Relaxed point defects in InS (Pnnm)

Each is one defect in a periodic cell, named by the atoms that it adds and removes. Nearby atoms may have rearranged, and its site needn't be the most stable one. Unless it was free, the lattice is the bulk crystal's, which may come from another functional.

One S vacancy (In48S47), relaxed in r2SCAN:
95
Lattice="9.4055 -10.6583 0 9.4055 10.6583 0 9.4055 0 11.8917" pbc="T T T"
S 9.169 -6.899 0.003
In 14.703 1.308 0.002
S 9.595 6.992 0.001
In 11.151 -4.005 1.71
In 12.333 -6.59 1.944
S 7.421 -1.749 1.853
S 11.979 -1.621 1.946
S 11.531 -8.983 1.975
In 7.608 -6.591 2.008
In 6.425 -4.056 1.98
In 15.903 -4.065 1.979
S 16.67 -1.654 1.992
S 6.876 1.621 1.982
S 11.586 1.656 1.983
S 16.27 1.663 1.992
In 7.649 4.032 1.966
In 12.325 4.064 1.98
In 11.149 6.607 2.007
S 11.915 9.017 1.984
S 9.676 -3.692 3.835
S 13.899 -6.977 3.936
In 8.877 -1.303 3.907
S 14.314 -3.671 3.955
In 13.537 -1.272 3.954
In 18.237 -1.277 3.981
In 5.286 1.275 3.952
In 10.004 1.264 3.957
In 14.677 1.29 3.969
In 19.384 1.279 3.973
S 9.217 3.665 3.957
S 13.905 3.695 3.967
S 18.612 3.681 3.967
S 9.606 6.981 4.022
S 14.3 7.011 3.961
In 13.482 9.401 3.971
In 12.339 -6.609 5.934
In 17.042 -6.597 5.93
In 11.184 -4.066 5.879
In 15.882 -4.047 5.945
S 7.287 -1.656 5.887
S 11.938 -1.653 5.914
S 20.976 1.649 5.945
S 6.852 1.659 5.935
In 17.037 4.058 5.948
In 15.892 6.614 5.938
S 16.67 -1.652 5.975
S 21.346 -1.653 5.972
S 11.568 1.658 5.953
S 16.238 1.664 5.965
In 12.336 4.062 5.96
In 11.171 6.598 6.046
In 14.693 -9.378 7.927
S 13.912 -6.973 7.918
S 18.609 -6.967 7.916
S 9.609 -3.674 7.882
S 14.286 -3.653 7.921
In 8.837 -1.269 7.894
In 13.487 -1.254 7.915
In 22.949 -1.274 7.931
In 9.984 1.288 7.933
In 19.403 1.261 7.935
S 18.619 3.665 7.92
S 14.326 6.987 7.919
In 18.253 -1.297 7.959
In 14.668 1.294 7.951
S 13.877 3.695 7.966
S 19.06 -3.676 8.076
S 16.279 -8.99 9.909
In 17.018 -6.583 9.884
In 15.827 -4.05 9.898
S 11.913 -1.634 9.903
S 21.403 -1.618 9.928
S 16.278 1.632 9.908
S 11.535 1.704 9.922
S 20.99 1.664 9.901
In 17.054 4.041 9.912
In 12.279 4.141 9.947
In 21.735 4.068 9.905
In 15.899 6.597 9.901
In 20.562 6.611 9.894
S 16.67 9.007 9.886
S 16.774 -1.722 10.004
In 20.423 -3.949 10.321
In 19.361 -9.333 11.885
S 14.258 -3.668 11.889
S 23.745 -3.653 11.889
In 18.562 -1.565 11.853
In 13.49 -1.261 11.889
In 22.984 -1.235 11.879
In 19.419 1.185 11.886
In 14.71 1.266 11.889
S 18.625 3.614 11.884
S 13.926 3.676 11.882
S 23.317 3.7 11.89
In 18.228 9.406 11.886

P in place of one S atom (In48PS47, charge -1), relaxed in r2SCAN:
96
Lattice="9.4055 -10.6583 0 9.4055 10.6583 0 9.4055 0 11.8917" pbc="T T T"
P 9.346 -3.768 0
S 4.925 -3.671 -0.001
S 14.296 -3.674 0
In 9.938 1.262 0
In 14.669 1.252 0
S 9.61 6.986 0.001
In 10.997 -4.077 1.892
In 6.557 -4.016 1.945
S 11.572 -8.995 1.979
In 7.605 -6.612 1.982
In 12.317 -6.557 1.987
In 15.861 -4.054 1.982
S 11.929 -1.688 1.985
S 16.652 -1.655 1.973
S 7.201 -1.582 2.013
S 16.247 1.635 1.985
S 6.853 1.673 1.983
S 11.556 1.662 1.972
In 7.637 4.069 1.974
In 12.347 4.057 1.978
In 11.19 6.608 1.98
S 11.97 9.007 1.975
In 13.505 -1.287 3.946
S 14.331 6.976 3.947
S 13.913 -6.98 3.963
S 9.565 -3.663 3.998
S 14.308 -3.68 3.973
In 8.802 -1.257 3.969
In 18.229 -1.269 3.952
In 5.277 1.279 3.964
In 9.996 1.276 3.96
In 14.674 1.261 3.968
In 19.406 1.273 3.952
S 9.209 3.679 3.959
S 13.916 3.674 3.963
S 18.606 3.668 3.956
S 9.608 6.988 3.954
In 13.557 9.372 3.954
In 12.339 -6.593 5.936
In 17.034 -6.603 5.939
In 11.168 -4.046 5.942
S 16.644 -1.642 5.923
S 21.365 -1.65 5.931
S 6.854 1.652 5.949
S 11.565 1.66 5.948
S 16.261 1.651 5.942
S 20.971 1.659 5.943
In 12.342 4.067 5.946
In 17.038 4.055 5.941
In 15.884 6.606 5.936
In 15.883 -4.05 5.955
S 7.237 -1.643 5.961
S 11.955 -1.65 5.952
In 11.171 6.613 5.951
In 14.675 -9.399 7.925
S 13.913 -6.987 7.919
S 18.602 -6.991 7.923
S 9.606 -3.671 7.939
S 14.328 -3.682 7.944
S 18.97 -3.663 7.892
In 8.821 -1.27 7.932
In 13.553 -1.286 7.928
In 18.205 -1.258 7.919
In 22.912 -1.289 7.938
In 9.998 1.273 7.937
In 14.684 1.277 7.927
In 19.4 1.274 7.93
S 13.914 3.677 7.92
S 18.616 3.679 7.924
S 14.311 6.978 7.919
S 16.246 -9.023 9.908
In 17.008 -6.612 9.899
In 15.957 -4.017 9.941
S 11.971 -1.654 9.91
S 21.333 -1.689 9.896
S 16.605 -1.583 9.873
S 11.573 1.663 9.908
S 16.26 1.673 9.907
S 20.96 1.66 9.92
In 12.317 4.101 9.895
In 17.045 4.068 9.909
In 21.752 4.054 9.905
In 15.864 6.604 9.912
In 20.594 6.606 9.913
S 16.653 9.003 9.913
In 20.402 -4.078 9.996
In 19.406 -9.386 11.888
S 18.584 -7.004 11.887
In 13.555 -1.27 11.889
In 18.254 -1.317 11.889
In 22.874 -1.283 11.886
In 14.682 1.295 11.89
S 13.897 3.684 11.886
S 18.62 3.691 11.888
S 23.323 3.67 11.887
In 18.233 9.388 11.89

V in place of one In atom (In23S24V, charge +2), loosely relaxed in r2SCAN:
48
Lattice="9.4055 0 3.9639 4.7028 10.6583 0 0 0 11.8917" pbc="T T T"
S 1.642 1.729 1.684
In 3.011 4.041 1.936
In 6.449 6.723 1.946
S 7.328 9.065 1.981
V 9.769 1.724 3.929
S 4.414 3.484 3.933
S 9.072 3.821 3.903
In 13.571 9.622 3.93
In 5.415 1.178 3.982
S 9.619 6.949 3.976
S 4.926 6.964 3.961
In 8.867 9.353 3.979
S 7.039 1.67 5.91
In 11.215 6.577 5.914
S 11.965 8.97 5.893
S 2.025 1.612 5.957
In 2.891 3.955 5.951
In 7.583 4.131 6.008
In 6.462 6.651 5.956
S 7.303 8.991 5.953
In 5.473 1.156 7.927
S 4.468 3.478 7.931
S 9.241 3.704 7.883
S 9.697 6.935 7.915
In 8.93 9.322 7.894
In 13.463 9.301 7.897
S 4.935 6.954 7.967
In 9.691 1.254 8.062
S 7.064 1.696 9.911
In 3.09 4.074 9.944
In 7.715 4.174 9.891
In 11.217 6.527 9.925
In 6.518 6.696 9.943
S 11.93 8.934 9.9
S 7.385 9.053 9.883
S 1.694 1.701 10.197
In 9.708 1.246 11.765
In 5.551 1.122 11.932
S 4.565 3.48 11.913
S 9.229 3.694 11.896
S 9.669 6.934 11.929
S 4.947 7.156 11.87
In 8.915 9.334 11.904
In 13.478 9.289 11.899
In 7.521 4.164 13.731
In 11.201 6.578 13.92
S 11.941 8.974 13.876
S 7.089 1.681 13.974

V in place of one In atom (In23S24V, atomic moments summing to 1.8 μB), loosely relaxed in r2SCAN:
48
Lattice="9.4055 0 3.9639 4.7028 10.6583 0 0 0 11.8917" pbc="T T T"
S 1.976 1.702 1.878
In 2.964 4.039 1.96
In 6.447 6.636 1.96
S 7.295 8.994 1.978
S 4.461 3.58 3.949
S 9.119 3.702 3.937
In 5.357 1.223 3.977
V 10.013 1.594 3.968
S 4.928 6.994 3.975
S 9.652 6.967 3.976
In 8.869 9.353 3.956
In 2.911 4.018 5.938
In 11.231 6.591 5.944
S 7.289 8.98 5.934
S 11.969 8.971 5.898
S 2.098 1.652 5.955
S 6.919 1.665 5.952
In 7.62 4.087 5.98
In 6.474 6.619 5.956
In 5.332 1.235 7.924
In 9.917 1.242 7.935
S 4.466 3.602 7.922
S 9.186 3.651 7.929
S 4.923 6.999 7.933
S 9.648 6.963 7.921
In 8.868 9.349 7.911
In 13.475 9.359 7.895
S 6.888 1.67 9.914
In 2.95 4.039 9.909
In 7.622 4.082 9.897
In 6.453 6.61 9.935
In 11.177 6.566 9.916
S 7.307 8.969 9.885
S 11.943 8.958 9.898
S 1.996 1.686 10.028
In 5.346 1.234 11.908
In 9.917 1.247 11.901
S 4.519 3.619 11.875
S 9.18 3.654 11.866
S 9.632 6.972 11.902
S 4.92 7.082 11.894
In 8.848 9.367 11.884
In 13.471 9.364 11.906
In 4.243 9.592 11.868
In 7.588 4.102 13.803
S 6.92 1.673 13.895
In 11.21 6.593 13.879
S 11.947 8.975 13.881

V in place of one In atom (In23S24V, charge -2, atomic moments summing to 3.2 μB), loosely relaxed in r2SCAN:
48
Lattice="9.4055 0 3.9639 4.7028 10.6583 0 0 0 11.8917" pbc="T T T"
S 1.786 1.665 1.769
In 2.817 3.926 1.922
In 6.435 6.636 1.945
S 7.287 9 1.996
V 9.411 1.598 3.948
S 4.42 3.576 3.906
In 5.421 1.267 3.967
S 9.307 3.975 3.954
S 4.913 6.994 3.972
S 9.701 7.063 3.97
In 8.886 9.406 3.953
S 7.101 1.721 5.838
In 2.908 3.988 5.938
In 7.752 4.185 5.922
S 7.299 9.01 5.932
S 11.958 8.951 5.931
S 2.092 1.625 5.951
In 6.472 6.647 5.951
In 11.251 6.567 5.958
In 5.424 1.236 7.875
In 9.946 1.252 7.877
S 4.449 3.573 7.934
S 9.632 6.916 7.941
S 4.898 7.001 7.917
In 8.919 9.325 7.91
In 13.475 9.377 7.899
In 0.567 1.241 7.994
S 9.197 3.671 7.955
S 6.919 1.656 9.918
In 7.619 4.075 9.911
In 11.176 6.549 9.938
In 6.435 6.598 9.923
S 7.313 8.947 9.875
S 11.911 8.964 9.888
In 2.861 3.919 9.953
S 1.823 1.649 10.13
S 4.505 3.579 11.914
S 9.21 3.657 11.851
S 9.581 6.914 11.888
S 4.863 6.985 11.885
In 8.864 9.344 11.896
In 13.458 9.39 11.89
In 4.319 9.515 11.856
In 5.439 1.222 11.979
S 11.913 8.983 13.831
In 7.735 4.188 13.88
In 11.251 6.578 13.851
S 7.162 1.719 14.04

V in place of one In atom (In23S24V, charge -4), relaxed in r2SCAN:
48
Lattice="9.4055 0 3.9639 4.7028 10.6583 0 0 0 11.8917" pbc="T T T"
S 1.967 1.628 1.958
In 2.861 4.013 2.038
In 6.361 6.532 2.021
S 7.204 8.887 1.967
S 9.32 3.79 3.839
S 4.403 3.534 3.992
S 9.52 7.037 4
In 8.759 9.491 3.967
S 4.924 6.964 4.054
V 9.902 1.571 4.171
In 5.603 1.217 4.396
S 8.113 1.318 5.38
In 7.48 3.825 5.859
S 12.033 8.906 5.892
In 2.884 4.052 5.961
In 11.107 6.597 5.968
S 7.194 9.051 5.976
S 2.053 1.674 6.076
In 6.628 6.592 6.076
In 5.543 1.448 7.443
S 9.192 3.666 7.936
In 13.514 9.335 7.893
In 9.922 1.254 8.006
S 4.294 3.703 8.015
S 9.565 7.03 7.959
S 4.854 7.057 7.972
In 8.865 9.56 7.972
S 6.814 1.686 9.892
In 2.707 4.01 9.941
In 7.603 4.046 9.858
In 6.365 6.55 9.946
In 11.129 6.592 9.895
S 7.206 8.91 9.924
S 11.935 8.979 9.903
S 1.882 1.651 10.1
In 4.437 9.558 11.807
In 5.284 1.265 11.892
S 4.353 3.605 11.881
S 9.153 3.697 11.874
S 4.839 6.959 11.922
S 9.607 7.024 11.918
In 8.733 9.398 11.885
In 9.855 1.273 12.001
In 13.406 9.399 11.95
S 6.813 1.7 13.873
In 7.63 4.054 13.881
S 11.891 9.013 13.941
In 11.138 6.64 13.95

V in place of one In atom (In23S24V, charge -3, atomic moments summing to 2.5 μB), relaxed in r2SCAN:
48
Lattice="9.4055 0 3.9639 4.7028 10.6583 0 0 0 11.8917" pbc="T T T"
S 1.939 1.688 1.825
In 2.888 3.983 2.015
In 6.42 6.571 2
S 7.264 8.945 2.059
S 9.424 3.975 3.781
V 9.672 1.605 3.972
S 4.455 3.603 4.012
S 4.915 6.975 4.025
S 9.67 7.078 4.034
In 8.861 9.452 4.036
In 5.416 1.269 4.527
S 7.794 1.617 5.5
In 7.87 4.114 5.81
S 2.037 1.666 5.945
In 2.874 4.042 5.958
In 6.513 6.577 5.983
In 11.212 6.603 6.027
S 7.259 8.956 5.999
S 11.988 8.959 5.978
In 5.13 1.287 7.459
In 9.91 1.266 7.823
S 4.922 6.999 7.95
S 4.352 3.688 7.967
S 9.203 3.693 7.961
S 9.558 6.936 7.988
In 13.498 9.367 7.951
In 8.823 9.375 8.093
S 6.706 1.629 9.74
In 7.519 3.972 9.85
In 2.797 3.985 9.946
S 11.929 8.932 9.928
S 1.919 1.644 10.028
In 6.37 6.507 9.995
In 11.089 6.554 9.962
S 7.169 8.875 10.016
S 9.106 3.632 11.814
In 9.935 1.246 11.93
In 5.359 1.258 11.901
S 4.431 3.602 11.89
In 8.761 9.405 11.947
In 13.46 9.373 11.928
In 4.391 9.515 11.893
S 4.822 6.939 11.96
S 9.571 6.995 11.955
In 7.653 4.076 13.86
In 11.207 6.614 13.924
S 11.948 8.983 13.898
S 6.838 1.713 13.984

V in place of one In atom (In23S24V, charge -1, atomic moments summing to 2.5 μB), relaxed in r2SCAN:
48
Lattice="9.4055 0 3.9639 4.7028 10.6583 0 0 0 11.8917" pbc="T T T"
S 1.804 1.672 1.768
In 2.82 3.936 1.936
In 6.448 6.639 1.955
S 7.309 9.001 1.992
In 0.552 1.236 3.912
V 9.489 1.571 3.943
S 4.412 3.574 3.911
S 9.235 3.924 3.936
In 8.91 9.388 3.95
In 5.383 1.258 3.968
S 4.94 7.012 3.976
S 9.694 7.035 3.972
S 2.086 1.646 5.95
S 7.012 1.722 5.876
In 2.912 4 5.938
In 7.719 4.172 5.93
S 11.959 8.94 5.923
S 7.328 9.012 5.933
In 11.244 6.565 5.958
In 6.494 6.655 5.953
In 5.388 1.253 7.897
S 4.438 3.582 7.942
S 9.182 3.648 7.94
S 9.638 6.939 7.943
S 4.956 7.022 7.935
In 8.938 9.342 7.894
In 13.465 9.376 7.895
In 0.567 1.235 7.989
S 6.9 1.668 9.919
In 2.854 3.928 9.95
In 7.63 4.083 9.898
In 11.173 6.546 9.93
In 6.484 6.618 9.936
S 11.932 8.943 9.902
S 7.371 8.971 9.882
S 1.852 1.648 10.123
S 9.193 3.646 11.849
In 5.389 1.245 11.94
S 4.492 3.587 11.91
S 9.61 6.949 11.895
S 4.909 6.998 11.884
In 8.879 9.365 11.917
In 13.464 9.383 11.909
In 4.315 9.505 11.863
In 7.695 4.171 13.846
In 11.231 6.56 13.865
S 11.93 8.943 13.854
S 7.047 1.713 13.972

V in place of one In atom (In23S24V, charge +1, atomic moments summing to 1 μB), loosely relaxed in r2SCAN:
48
Lattice="9.4055 0 3.9639 4.7028 10.6583 0 0 0 11.8917" pbc="T T T"
S 1.838 1.671 1.77
In 2.981 4.029 1.936
In 6.45 6.675 1.958
S 7.315 9.016 1.984
S 4.424 3.517 3.931
S 9.082 3.792 3.908
In 5.392 1.194 3.975
V 9.86 1.697 3.975
S 4.924 6.976 3.966
S 9.642 6.961 3.973
In 8.871 9.35 3.971
S 6.978 1.662 5.93
In 2.898 3.987 5.945
In 6.47 6.643 5.95
In 11.215 6.581 5.935
S 7.297 8.99 5.947
S 11.976 8.965 5.896
S 2.058 1.637 5.951
In 7.585 4.103 6.005
In 5.402 1.2 7.925
S 4.462 3.543 7.929
S 9.211 3.677 7.903
S 9.67 6.949 7.93
S 4.938 6.979 7.946
In 8.903 9.337 7.908
In 13.468 9.331 7.904
In 9.82 1.247 7.966
S 6.969 1.679 9.905
In 3.016 4.034 9.941
In 7.657 4.121 9.884
In 11.2 6.547 9.929
In 6.492 6.655 9.938
S 11.932 8.947 9.903
S 7.345 9.015 9.891
S 1.803 1.749 10.114
In 5.465 1.177 11.918
In 9.831 1.246 11.853
S 4.565 3.553 11.903
S 9.195 3.676 11.864
S 9.649 6.957 11.917
S 4.943 7.121 11.887
In 13.474 9.33 11.903
In 8.885 9.353 11.9
In 7.539 4.129 13.739
S 7.02 1.666 13.939
In 11.216 6.581 13.897
S 11.948 8.973 13.886
In 13.614 9.605 15.825
